Relaxed surfaces of GeZr3O8 (I-42m)

Miller indices refer to the conventional cell with roughly a = 5.0 Å, c = 10.5 Å. A slab's termination, or an adsorbate's site, needn't be the most stable one. Unless it was free, the lattice is the bulk crystal's, which may come from another functional.

A (110) slab (6 Ge, 48 O and 18 Zr atoms), relaxed in r2SCAN:
72
Lattice="7.0921 0 0 0 10.4935 0 0 0 25.6382" pbc="T T F"
O 1.532 1.189 7.546
O 5.56 1.189 7.546
O 2.152 8.915 7.54
O 4.94 8.915 7.54
Zr 3.546 10.268 7.772
Ge 0 0.548 8.076
O 0 7.005 8.763
O 3.546 1.505 9.021
O 3.546 4.012 9.007
O 0 9.62 9.098
Zr 1.713 7.897 9.2
Zr 5.379 7.897 9.2
Zr 1.902 2.654 9.343
Zr 5.19 2.654 9.343
O 0 4.063 9.447
O 3.546 6.827 9.366
O 0 1.59 9.625
O 3.546 9.483 9.688
Ge 0 5.156 10.848
Zr 3.546 5.25 10.83
O 1.506 6.116 10.895
O 5.586 6.116 10.895
Ge 3.546 0.006 11.143
O 2.038 0.954 11.093
O 5.054 0.954 11.093
O 2.15 3.552 11.087
O 4.942 3.552 11.087
O 1.375 8.807 11.058
O 5.717 8.807 11.058
Zr 0 10.452 11.199
O 3.546 6.913 12.314
O 0 1.68 12.479
O 0 4.334 12.472
O 3.546 9.551 12.612
Zr 1.79 7.855 12.779
Zr 5.302 7.855 12.779
Zr 1.79 2.609 12.859
Zr 5.302 2.609 12.859
O 3.546 4.304 13.026
O 0 6.926 13.159
O 0 9.58 13.166
O 3.546 1.666 13.324
Zr 0 5.205 14.439
Ge 3.546 5.253 14.495
O 2.038 6.201 14.545
O 5.054 6.201 14.545
O 1.375 3.56 14.58
O 5.717 3.56 14.58
O 2.15 8.799 14.552
O 4.942 8.799 14.552
O 1.506 0.87 14.743
O 5.586 0.87 14.743
Zr 3.546 0.003 14.808
Ge 0 10.403 14.79
O 3.546 4.236 15.95
O 0 6.837 16.013
O 0 9.31 16.191
O 3.546 1.58 16.272
Zr 1.902 7.901 16.295
Zr 5.19 7.901 16.295
Zr 1.713 2.65 16.438
Zr 5.379 2.65 16.438
O 0 4.373 16.541
O 3.546 6.752 16.617
O 3.546 9.258 16.631
O 0 1.758 16.875
Ge 0 5.795 17.562
Zr 3.546 5.021 17.866
O 2.152 3.668 18.098
O 4.94 3.668 18.098
O 1.532 6.436 18.092
O 5.56 6.436 18.092
